Relaxed structures from a DFT study of interstitial O near the interface of amorphous Al2O3 on amorphous InGaZnO4

They can include metastable forms and reference structures, such as a clean host or a free molecule. Learned potentials proposed many of the starting structures, and made any amorphous part.

A periodic cell (Al52Ga20In20O159Zn20, charge +1, net moment 1 μB), relaxed in r2SCAN:
271
Lattice="11 0 0 0 11 0 0 0 25.6374" pbc="T T T"
O 7.569 9.487 0.212
O 0.276 9.919 0.241
Ga 8.303 3.765 0.318
In 2.574 3.949 0.498
Zn 6.973 0.266 0.69
Zn 3.556 0.537 0.678
O 5.703 7.197 0.675
In 9.403 9.086 1.037
Ga 5.691 5.306 1.077
O 8.967 5.333 1.124
In 3.571 7.511 1.083
O 5.842 3.234 1.173
In 10.945 6.147 1.19
O 1.385 7.723 1.151
O 3.837 5.384 1.33
O 3.09 2.199 1.649
O 9.087 2.663 1.604
Zn 10.989 2.897 1.637
O 3.328 9.821 1.607
O 0.418 0.973 1.737
Zn 1.451 9.647 1.847
O 0.927 4.469 2.197
O 5.812 0.286 2.355
O 8.761 10.631 2.408
O 9.619 7.564 2.543
Ga 5.762 2.122 2.564
O 6.374 5.555 2.872
Ga 10.337 0.311 3.047
Zn 8.433 5.828 2.976
O 4.261 7.696 3.099
Ga 2.82 2.022 3.438
Zn 8.822 2.897 3.491
O 0.367 9.742 3.498
In 4.238 9.877 3.5
O 0.997 6.709 3.728
O 7.13 2.109 3.815
O 4.57 2.691 3.893
Zn 4.948 4.701 3.951
Ga 1.308 4.869 3.989
Ga 10.7 8.001 3.985
In 7.332 10.913 4.078
O 2.894 0.372 4.194
O 9.342 4.545 4.282
Zn 2.821 7.122 4.253
In 5.997 7.316 4.287
O 10.084 1.477 4.446
O 1.624 3.004 4.383
O 5.987 9.383 4.476
O 3.175 5.196 4.576
O 7.9 6.875 4.975
Zn 1.561 10.215 5.035
O 2.895 8.834 5.124
O 8.742 10.016 5.375
Ga 5.717 2.431 5.477
O 6.138 4.249 5.529
Zn 0.097 2.948 5.645
O 10.624 8.118 5.796
O 6.588 0.897 5.917
O 0.829 4.887 5.928
In 8.237 4.976 5.971
O 5.035 6.827 6.13
In 9.71 0.523 6.375
In 2.784 4.031 6.377
In 8.615 8.217 6.541
O 4.159 2.329 6.598
Zn 0.223 6.503 6.744
O 0.75 10.737 6.729
In 3.815 8.275 6.913
O 9.727 2.58 7.014
Zn 2.755 0.921 7.069
O 1.5 2.482 7.167
Zn 5.609 5.361 7.346
O 4.097 10.388 7.296
O 9.335 6.29 7.398
O 1.694 7.653 7.611
In 6.295 10.82 7.622
O 6.998 8.821 7.729
O 7.389 4.379 7.802
Ga 0.77 9.262 7.858
O 8.421 0.375 8.049
O 3.961 4.495 8.055
In 8.077 2.501 8.487
Ga 4.402 2.691 8.561
O 10.087 9.009 8.64
O 6.062 1.83 8.661
In 0.251 3.014 8.753
O 4.109 8.312 9.022
O 3.29 1.154 9.127
Zn 8.473 5.463 9.053
O 5.885 6.114 9.233
Ga 3.809 10.212 9.21
O 1.879 9.782 9.331
In 6.225 8.149 9.542
O 9.453 3.745 9.586
Zn 2.201 7.562 9.568
O 10.83 1.225 9.844
O 5.654 10.327 9.779
In 9.346 10.764 9.835
Zn 1.587 0.518 10.137
O 1.633 3.827 10.071
O 8.268 7.07 10.202
Ga 9.964 7.845 10.167
Ga 4.645 5.271 10.293
O 4.53 3.403 10.373
O 0.456 6.859 10.367
Zn 6.128 1.181 10.546
O 8.076 1.305 10.545
O 3.164 6.392 10.759
Ga 2.898 2.971 11.199
O 9.769 9.33 11.305
O 7.75 4.077 11.439
In 9.458 2.457 11.561
In 1.189 5.291 11.617
O 2.205 1.364 11.724
O 3.419 9.339 11.824
Zn 7.3 6.681 11.925
O 5.388 5.902 11.982
Ga 4.21 7.482 11.976
O 5.936 8.422 12.029
O 5.26 1.184 12.231
O 10.695 3.835 12.317
Zn 5.019 10.295 12.418
O 2.841 4.202 12.537
O 7.996 4.864 12.487
O 10.235 0.936 12.847
Ga 1.052 1.205 13.128
Ga 9.842 9 13.127
O 8.329 7.821 13.271
Zn 4.359 4.861 13.444
O 0.579 8.295 13.428
Ga 2.342 9.101 13.351
O 3.272 7.349 13.525
Ga 5.997 2.002 13.663
O 7.868 2.209 13.731
O 0.675 5.609 13.672
Ga 6.736 8.495 13.882
O 5.933 3.818 13.952
O 1.641 10.726 13.977
Al 0.041 4.027 14.087
O 6.264 10.239 14.098
Al 7.764 4.016 14.182
O 0.998 2.554 14.317
Al 0.688 7.001 14.659
O 9.521 9.935 14.659
In 9.351 1.053 14.83
O 9.436 3.865 14.891
O 7.477 5.59 15.055
O 3.214 9.233 15.126
O 4.163 5.701 15.337
Al 3.685 7.51 15.347
O 5.767 7.626 15.272
O 5.352 1.485 15.367
O 10.245 7.234 15.629
Al 2.049 10.42 15.724
Al 6.192 10.963 15.714
O 3.091 3.424 15.827
O 2.01 6.8 15.768
Al 5.848 5.732 15.87
Al 1.424 2.542 16.081
O 0.678 4.282 16.096
Al 2.465 5.068 16.093
Al 8.68 6.495 16.06
Al 9.882 8.969 16.125
O 7.839 0.341 16.238
O 2.275 1.025 16.316
Al 4.614 2.782 16.413
O 8.215 8.244 16.376
O 0.533 9.653 16.385
O 10.554 1.897 16.463
Al 9.843 3.596 16.703
O 5.777 4.115 16.763
O 5.563 9.765 16.828
Al 6.552 8.235 16.979
O 8.943 5.163 17.223
O 8.093 2.828 17.251
O 3.993 7.663 17.319
O 6.663 6.401 17.406
Al 7.295 4.341 17.651
O 2.761 10.175 17.678
Al 7.918 1.173 17.798
O 4.322 1.957 17.93
O 2.545 5.221 17.866
Al 4.216 9.312 17.869
O 1.555 2.599 18.071
Al 1.014 9.595 18.102
Al 2.658 1.084 18.154
Al 2.756 6.883 18.356
O 10.334 3.521 18.519
O 10.196 9.104 18.533
O 1.401 7.965 18.592
O 6.504 0.552 18.659
Al 10.911 1.803 18.672
Al 1.177 4.322 18.656
O 6.779 8.517 18.747
O 0.901 0.22 18.838
O 9.35 0.821 18.762
O 0.135 5.762 18.889
Al 9.476 5.062 19.236
Al 7.226 6.799 19.186
Al 10.716 7.448 19.289
O 7.486 4.754 19.358
O 8.964 6.85 19.361
Al 5.137 1.532 19.481
O 4.568 9.356 19.648
Al 9.489 10.304 19.66
Al 6.397 9.985 19.817
O 3.361 0.904 19.886
O 3.477 6.748 19.967
O 1.888 4.26 20.36
O 5.965 6.403 20.376
O 0.463 1.926 20.463
O 6.003 2.816 20.465
O 8.009 10.2 20.531
Al 0.989 0.208 20.732
Al 6.164 4.635 20.808
Al 4.857 7.776 20.766
O 5.581 0.367 20.89
O 2.088 9.774 20.858
O 9.794 4.716 20.959
O 0.127 7.487 21.015
Al 3.776 10.493 20.959
Al 2.964 5.487 21.081
O 10.466 10.363 21.082
Al 1.309 3.014 21.494
O 6.214 8.797 21.475
O 4.391 4.582 21.65
Al 6.61 1.671 21.833
Al 0.074 5.794 21.834
Al 1.681 8.186 21.787
O 3.624 8.254 22.025
O 1.842 6.293 22.18
Al 7.604 9.631 22.157
O 8.277 2.352 22.261
O 7.201 4.865 22.316
Al 8.885 4.206 22.403
O 1.007 0.478 22.545
O 2.704 2.462 22.505
O 0.456 3.992 22.657
O 3.88 10.946 22.769
Al 4.151 3.378 22.927
Al 10.618 10.247 22.878
O 6.995 0.114 23.026
O 9.073 9.087 23.003
O 5.621 2.41 23.138
O 9.794 5.947 23.103
Al 2.479 0.862 23.316
O 0.778 8.867 23.286
O 5.032 6.444 23.626
Al 6.588 5.766 23.721
Al 4.146 7.911 23.652
Al 9.283 7.469 23.772
Al 5.358 10.834 23.759
Al 8.712 1.732 23.882
O 10.007 0.542 24.195
O 9.322 3.553 24.22
O 7.585 7.174 24.204
Al 0.106 3.952 24.347
O 5.355 9.129 24.264
O 4.063 3.484 24.694
O 2.827 8.047 24.782
O 2.154 0.537 24.974
Al 5.717 2.648 25.028
Al 1.045 8.397 25.023
O 6.704 4.62 25.11
O 5.205 0.818 25.244
O 7.509 1.963 25.19
O 0.995 5.165 25.238
O 10.271 7.664 25.238
Al 6.553 8.225 25.209
O 0.601 2.588 25.35
Al 0.449 0.752 25.502

A periodic cell (Al52Ga20In20O159Zn20, charge +1, net moment 1 μB), relaxed in r2SCAN:
271
Lattice="11 0 0 0 11 0 0 0 25.6374" pbc="T T T"
O 7.573 9.485 0.231
Ga 8.306 3.762 0.315
O 0.284 9.924 0.252
In 2.579 3.953 0.504
Zn 6.955 0.26 0.688
Zn 3.555 0.546 0.689
O 5.708 7.191 0.671
Ga 5.697 5.305 1.081
O 8.972 5.339 1.1
In 3.582 7.516 1.091
In 9.414 9.096 1.051
O 5.853 3.237 1.181
In 10.953 6.149 1.173
O 1.396 7.726 1.152
O 3.844 5.387 1.337
O 9.096 2.671 1.607
Zn 0 2.906 1.645
O 3.345 9.828 1.622
O 0.423 0.983 1.748
O 3.1 2.206 1.66
Zn 1.468 9.649 1.851
O 0.94 4.486 2.193
O 5.834 0.298 2.369
O 8.793 10.621 2.449
O 9.646 7.558 2.544
Ga 5.793 2.132 2.579
O 6.396 5.563 2.874
Zn 8.449 5.833 2.951
Ga 10.367 0.316 3.078
O 4.289 7.705 3.105
Ga 2.845 2.027 3.453
Zn 8.856 2.898 3.499
O 0.401 9.746 3.508
In 4.262 9.888 3.516
O 1.04 6.722 3.745
O 7.159 2.122 3.833
O 4.596 2.701 3.906
Zn 4.981 4.71 3.968
Ga 1.34 4.879 3.987
Ga 10.73 8.002 3.981
In 7.364 10.927 4.105
O 2.917 0.382 4.224
O 9.374 4.567 4.251
Zn 2.862 7.132 4.278
In 6.028 7.33 4.296
O 1.636 3.018 4.368
O 10.11 1.487 4.476
O 6.018 9.394 4.478
O 3.21 5.202 4.595
O 7.93 6.908 4.992
O 2.945 8.841 5.147
Zn 1.587 10.196 5.058
O 8.76 10.059 5.438
Ga 5.744 2.447 5.49
O 6.176 4.262 5.546
Zn 0.151 2.954 5.665
O 10.663 8.16 5.79
O 6.583 0.901 5.927
O 0.868 4.909 5.931
In 8.292 5.003 5.946
O 5.064 6.834 6.141
In 9.76 0.551 6.429
In 2.816 4.082 6.415
O 4.179 2.384 6.619
In 8.662 8.247 6.572
Zn 0.295 6.549 6.723
O 0.794 10.753 6.75
In 3.859 8.286 6.948
O 9.767 2.627 7.04
Zn 2.776 0.931 7.075
O 1.544 2.524 7.179
Zn 5.7 5.395 7.347
O 9.414 6.312 7.347
O 4.149 10.393 7.315
O 1.726 7.687 7.619
In 6.346 10.831 7.647
O 7.474 4.442 7.798
O 7.04 8.833 7.769
Ga 0.763 9.285 7.9
O 8.443 0.425 8.092
O 4.025 4.55 8.113
In 8.114 2.563 8.499
O 6.103 1.873 8.643
Ga 4.428 2.682 8.561
O 10.099 9.021 8.705
In 0.266 3.031 8.776
Zn 8.643 5.545 8.991
O 3.337 1.146 9.111
O 4.199 8.309 9.058
Ga 3.869 10.198 9.225
O 5.956 6.107 9.264
O 1.936 9.753 9.34
O 10.96 1.164 9.642
Zn 2.159 7.623 9.589
In 6.326 8.151 9.61
O 9.475 3.823 9.656
O 5.7 10.378 9.826
In 9.396 10.874 9.887
O 1.694 3.866 10.028
Zn 1.667 0.514 10.115
Ga 4.543 5.268 10.102
O 8.298 7.084 10.216
Ga 9.975 7.917 10.348
O 4.547 3.398 10.367
O 0.434 6.856 10.384
Zn 6.156 1.267 10.537
O 8.109 1.464 10.548
O 3.123 6.39 10.7
Ga 2.929 2.994 11.197
O 9.923 9.495 11.353
In 1.169 5.259 11.579
Zn 7.269 5.949 11.615
O 2.272 1.369 11.71
In 9.2 2.79 11.683
O 3.413 9.362 11.736
O 5.33 5.84 11.871
Ga 4.228 7.464 11.853
O 5.891 8.458 11.943
O 5.252 1.22 12.205
Zn 5.055 10.327 12.238
O 0.025 3.393 12.337
O 8.182 4.48 12.36
O 2.801 4.207 12.559
O 10.199 0.823 12.8
O 9.204 7.63 12.944
Ga 0.952 1.47 12.954
O 7.931 7.33 13.091
Ga 10.568 9.882 13.101
Ga 2.436 9.098 13.291
Zn 4.353 4.887 13.398
O 0.712 8.336 13.359
O 0.443 5.585 13.538
O 3.425 7.379 13.475
Ga 5.951 2.017 13.668
O 7.821 2.146 13.711
Ga 6.508 8.433 13.776
O 1.373 10.719 13.805
O 5.903 3.832 13.95
Al 7.768 4.051 14.029
Al 0.068 3.969 14.131
O 6.23 10.196 14.055
O 0.991 2.478 14.412
Al 0.607 6.988 14.52
O 9.493 9.982 14.587
In 9.278 1.105 14.879
O 9.423 3.739 14.857
O 7.478 5.553 15.043
O 3.12 9.267 15.071
O 4.139 5.676 15.333
Al 3.647 7.497 15.316
O 5.718 7.594 15.253
O 5.32 1.459 15.355
O 10.199 7.201 15.549
O 1.964 6.746 15.59
Al 1.894 10.428 15.601
Al 6.159 10.926 15.673
Al 5.834 5.673 15.837
O 3.073 3.396 15.851
O 0.657 4.273 16.04
Al 9.83 8.937 15.964
Al 1.428 2.513 16.132
Al 2.45 5.054 16.06
Al 8.647 6.466 16.069
O 7.792 0.307 16.242
O 2.237 0.964 16.294
O 8.192 8.235 16.314
Al 4.595 2.748 16.424
O 0.458 9.629 16.353
O 10.536 1.867 16.52
Al 9.815 3.563 16.698
O 5.755 4.084 16.774
O 5.522 9.733 16.793
Al 6.537 8.223 16.944
O 8.933 5.127 17.205
O 8.078 2.786 17.256
O 3.916 7.655 17.27
O 6.665 6.389 17.364
Al 7.284 4.299 17.64
O 2.721 10.144 17.713
Al 7.882 1.133 17.808
O 2.491 5.226 17.83
O 4.293 1.903 17.927
Al 4.182 9.293 17.855
O 1.55 2.579 18.058
Al 0.97 9.572 18.083
Al 2.628 1.017 18.153
Al 2.728 6.87 18.359
O 10.329 3.513 18.514
O 1.367 7.935 18.559
O 10.2 9.094 18.605
O 6.469 0.514 18.663
Al 10.881 1.781 18.652
Al 1.163 4.304 18.668
O 6.763 8.498 18.715
O 0.87 0.207 18.826
O 9.315 0.807 18.777
O 0.124 5.742 18.926
Al 9.463 5.041 19.241
Al 7.208 6.781 19.159
O 7.471 4.73 19.343
O 8.945 6.825 19.335
Al 10.696 7.439 19.298
Al 5.104 1.498 19.488
O 4.555 9.325 19.638
Al 9.476 10.297 19.683
Al 6.379 9.957 19.811
O 3.33 0.873 19.899
O 3.464 6.728 19.957
O 0.457 1.92 20.449
O 1.901 4.234 20.353
O 5.95 6.381 20.35
O 5.984 2.791 20.461
O 7.987 10.176 20.532
Al 0.978 0.202 20.727
Al 6.153 4.615 20.799
Al 4.848 7.754 20.759
O 5.558 0.339 20.895
O 2.059 9.752 20.857
O 9.771 4.702 20.966
O 0.102 7.477 21.027
Al 3.754 10.455 20.966
Al 2.956 5.471 21.081
O 10.443 10.387 21.107
Al 1.309 2.994 21.491
O 6.207 8.766 21.468
O 4.388 4.574 21.651
Al 6.597 1.648 21.831
Al 0.06 5.781 21.835
Al 1.659 8.176 21.79
O 3.617 8.251 22.017
O 1.832 6.284 22.17
Al 7.591 9.61 22.159
O 8.263 2.338 22.263
O 7.188 4.856 22.31
Al 8.866 4.188 22.407
O 1.008 0.482 22.544
O 2.705 2.456 22.51
O 0.459 3.985 22.648
O 3.868 10.926 22.777
Al 4.15 3.371 22.932
Al 10.613 10.252 22.89
O 6.985 0.099 23.023
O 9.065 9.081 23.01
O 5.614 2.395 23.14
O 9.793 5.937 23.114
Al 2.477 0.858 23.321
O 0.773 8.868 23.292
O 5.027 6.443 23.614
Al 4.148 7.914 23.647
Al 6.582 5.764 23.717
Al 9.285 7.464 23.778
Al 5.349 10.832 23.761
Al 8.709 1.724 23.884
O 10.007 0.539 24.204
O 9.322 3.542 24.212
O 7.583 7.169 24.204
Al 0.108 3.95 24.34
O 5.363 9.125 24.264
O 4.067 3.483 24.699
O 2.834 8.055 24.784
O 2.155 0.541 24.982
Al 5.72 2.649 25.031
Al 1.051 8.404 25.027
O 6.702 4.613 25.104
O 5.203 0.815 25.249
O 7.508 1.958 25.193
O 1.003 5.163 25.226
O 10.275 7.671 25.243
Al 6.561 8.224 25.213
O 0.6 2.592 25.354
Al 0.45 0.757 25.514

A periodic cell (Al52Ga20In20O159Zn20, charge +2), relaxed in r2SCAN:
271
Lattice="11 0 0 0 11 0 0 0 25.6374" pbc="T T T"
O 7.573 9.484 0.243
Ga 8.3 3.759 0.317
O 0.281 9.921 0.259
In 2.583 3.954 0.518
Zn 6.943 0.256 0.686
Zn 3.549 0.543 0.692
O 5.705 7.188 0.677
Ga 5.699 5.304 1.096
O 8.977 5.332 1.107
In 3.582 7.514 1.099
In 9.414 9.093 1.062
O 5.858 3.236 1.191
In 10.958 6.145 1.179
O 1.396 7.724 1.161
O 3.846 5.386 1.355
O 9.101 2.678 1.614
O 3.353 9.824 1.63
O 3.108 2.201 1.67
Zn 0.008 2.903 1.651
O 0.428 0.98 1.755
Zn 1.474 9.65 1.85
O 0.949 4.482 2.203
O 5.845 0.293 2.381
O 8.809 10.614 2.468
Ga 5.805 2.128 2.588
O 9.659 7.553 2.553
O 6.408 5.561 2.888
Zn 8.461 5.829 2.96
Ga 10.383 0.311 3.091
O 4.309 7.702 3.115
Ga 2.865 2.02 3.462
Zn 8.867 2.891 3.509
O 0.422 9.745 3.516
In 4.286 9.885 3.516
O 7.171 2.115 3.844
O 1.054 6.716 3.762
O 4.613 2.7 3.921
Zn 5.001 4.706 3.985
Ga 1.363 4.874 3.994
Ga 10.747 8.002 3.984
In 7.378 10.919 4.113
O 2.95 0.381 4.245
O 9.391 4.56 4.256
Zn 2.873 7.136 4.274
In 6.045 7.324 4.314
O 1.666 3.018 4.382
O 10.13 1.487 4.489
O 6.034 9.388 4.498
O 3.236 5.21 4.621
O 7.955 6.906 4.998
Zn 1.615 10.189 5.056
O 2.974 8.834 5.163
Ga 5.766 2.439 5.495
O 8.777 10.06 5.452
O 6.204 4.25 5.566
Zn 0.173 2.947 5.668
O 10.694 8.172 5.797
O 6.601 0.895 5.939
O 0.888 4.897 5.939
In 8.315 5.002 5.949
O 5.131 6.821 6.195
In 9.783 0.547 6.439
In 2.835 4.078 6.427
O 4.203 2.391 6.646
In 8.688 8.246 6.572
Zn 0.33 6.548 6.703
O 0.831 10.758 6.753
In 3.891 8.269 6.954
Zn 2.799 0.914 7.082
O 9.787 2.626 7.053
O 1.571 2.517 7.189
O 9.454 6.313 7.338
O 4.187 10.371 7.341
Zn 5.746 5.363 7.371
O 1.757 7.677 7.612
In 6.372 10.815 7.651
O 7.507 4.468 7.824
O 7.072 8.822 7.786
Ga 0.79 9.276 7.877
O 8.46 0.423 8.102
O 4.058 4.568 8.145
In 8.125 2.562 8.498
Ga 4.441 2.655 8.578
O 6.121 1.856 8.658
O 10.125 9.027 8.687
In 0.281 3.007 8.777
Zn 8.757 5.546 8.988
O 3.358 1.113 9.123
O 4.25 8.262 9.069
Ga 3.899 10.159 9.245
O 1.966 9.716 9.341
O 6.015 6.035 9.442
O 10.982 1.141 9.641
Zn 2.14 7.613 9.579
In 6.363 8.141 9.619
O 9.493 3.812 9.667
O 5.723 10.344 9.874
In 9.41 10.869 9.896
O 1.711 3.846 10.026
Zn 1.686 0.482 10.105
Ga 4.448 5.238 10.077
O 8.322 7.09 10.22
O 0.414 6.818 10.347
Ga 9.996 7.928 10.307
O 4.537 3.373 10.376
Zn 6.173 1.249 10.547
O 8.12 1.462 10.551
O 3.079 6.386 10.701
Ga 2.928 2.961 11.209
Zn 7.077 5.737 11.295
O 9.962 9.476 11.35
In 1.155 5.238 11.56
O 2.258 1.343 11.713
In 9.166 2.804 11.696
O 3.458 9.339 11.738
O 5.231 5.785 11.917
Ga 4.216 7.422 11.87
O 5.93 8.369 11.991
O 5.258 1.213 12.206
Zn 5.087 10.311 12.242
O 10.992 3.397 12.333
O 8.116 4.539 12.305
O 2.765 4.172 12.567
O 10.187 0.823 12.809
Ga 0.938 1.491 12.945
O 8.914 7.109 13.147
Ga 10.604 9.911 13.083
O 8.273 8.199 13.168
O 0.703 8.34 13.328
Ga 2.442 9.104 13.287
Zn 4.301 4.85 13.439
O 0.437 5.592 13.514
O 3.401 7.388 13.49
Ga 5.951 2.018 13.668
O 7.829 2.183 13.667
Ga 6.425 8.409 13.824
O 1.366 10.721 13.798
O 5.887 3.827 13.95
Al 7.727 4.115 14
Al 0.045 3.988 14.129
O 6.163 10.188 14.065
O 0.969 2.495 14.403
Al 0.608 6.997 14.488
O 9.492 9.946 14.562
O 9.383 3.82 14.83
In 9.25 1.104 14.858
O 7.412 5.622 14.999
O 3.102 9.273 15.075
O 4.104 5.681 15.345
Al 3.609 7.502 15.336
O 5.674 7.599 15.296
O 5.313 1.471 15.357
O 10.175 7.219 15.489
O 1.929 6.753 15.596
Al 1.882 10.434 15.607
Al 6.124 10.928 15.68
O 3.047 3.403 15.852
Al 5.795 5.693 15.863
O 0.628 4.283 16.03
Al 8.631 6.463 16.018
Al 9.815 8.941 15.982
Al 1.397 2.52 16.124
Al 2.417 5.059 16.066
O 7.775 0.305 16.222
O 2.209 0.974 16.291
O 8.18 8.224 16.317
Al 4.574 2.757 16.422
O 0.435 9.639 16.351
O 10.493 1.885 16.475
Al 9.779 3.579 16.68
O 5.735 4.094 16.772
O 5.508 9.733 16.81
Al 6.531 8.228 16.972
O 8.052 2.796 17.24
O 8.898 5.144 17.177
O 3.88 7.661 17.277
O 6.626 6.394 17.386
Al 7.261 4.309 17.643
O 2.698 10.151 17.703
Al 7.867 1.14 17.794
O 2.46 5.232 17.834
O 4.27 1.911 17.924
Al 4.157 9.298 17.863
O 1.514 2.583 18.053
Al 0.949 9.581 18.085
Al 2.607 1.027 18.152
Al 2.702 6.874 18.369
O 10.297 3.521 18.502
O 1.338 7.94 18.558
O 10.171 9.098 18.592
O 6.456 0.524 18.654
Al 10.858 1.793 18.674
Al 1.141 4.305 18.674
O 6.765 8.506 18.731
O 0.85 0.214 18.827
O 9.3 0.814 18.765
O 0.099 5.743 18.933
Al 7.193 6.782 19.171
O 7.466 4.733 19.346
Al 9.437 5.038 19.26
Al 10.673 7.445 19.296
O 8.931 6.826 19.354
Al 5.091 1.507 19.484
O 4.541 9.328 19.639
Al 9.458 10.306 19.681
Al 6.366 9.966 19.817
O 3.31 0.881 19.895
O 3.445 6.732 19.961
O 1.881 4.236 20.355
O 5.933 6.381 20.358
O 0.438 1.926 20.455
O 5.972 2.797 20.461
O 7.974 10.195 20.539
Al 0.969 0.203 20.729
Al 6.135 4.617 20.812
Al 4.835 7.758 20.767
O 5.541 0.347 20.889
O 2.054 9.754 20.856
O 9.762 4.693 20.977
O 0.101 7.471 21.026
Al 3.746 10.468 20.965
Al 2.945 5.469 21.081
O 10.438 10.376 21.1
Al 1.3 2.993 21.5
O 6.195 8.773 21.467
O 4.371 4.572 21.656
Al 6.585 1.651 21.835
Al 1.662 8.187 21.8
Al 0.046 5.767 21.852
O 3.605 8.245 22.027
O 1.814 6.289 22.164
Al 7.58 9.614 22.162
O 8.252 2.338 22.268
O 7.174 4.857 22.317
Al 8.847 4.182 22.417
O 0.998 0.483 22.541
O 2.696 2.455 22.516
O 0.46 3.992 22.657
O 3.86 10.926 22.777
Al 4.14 3.372 22.942
Al 10.602 10.252 22.89
O 6.971 0.101 23.023
O 9.057 9.08 23.008
O 5.605 2.398 23.145
O 9.778 5.942 23.117
Al 2.468 0.855 23.324
O 0.765 8.869 23.293
O 5.017 6.439 23.617
Al 6.574 5.766 23.727
Al 4.143 7.913 23.657
Al 9.274 7.467 23.787
Al 5.339 10.83 23.767
Al 8.703 1.721 23.888
O 10.001 0.535 24.205
O 9.318 3.541 24.214
O 7.575 7.171 24.212
Al 0.106 3.943 24.35
O 5.358 9.124 24.271
O 4.062 3.483 24.709
O 2.828 8.052 24.789
O 2.149 0.534 24.985
Al 5.716 2.65 25.038
Al 1.046 8.402 25.033
O 6.699 4.613 25.112
O 7.505 1.958 25.199
O 1.003 5.157 25.233
O 10.272 7.669 25.249
Al 6.557 8.227 25.224
O 5.199 0.815 25.254
O 0.594 2.584 25.359
Al 0.446 0.752 25.519
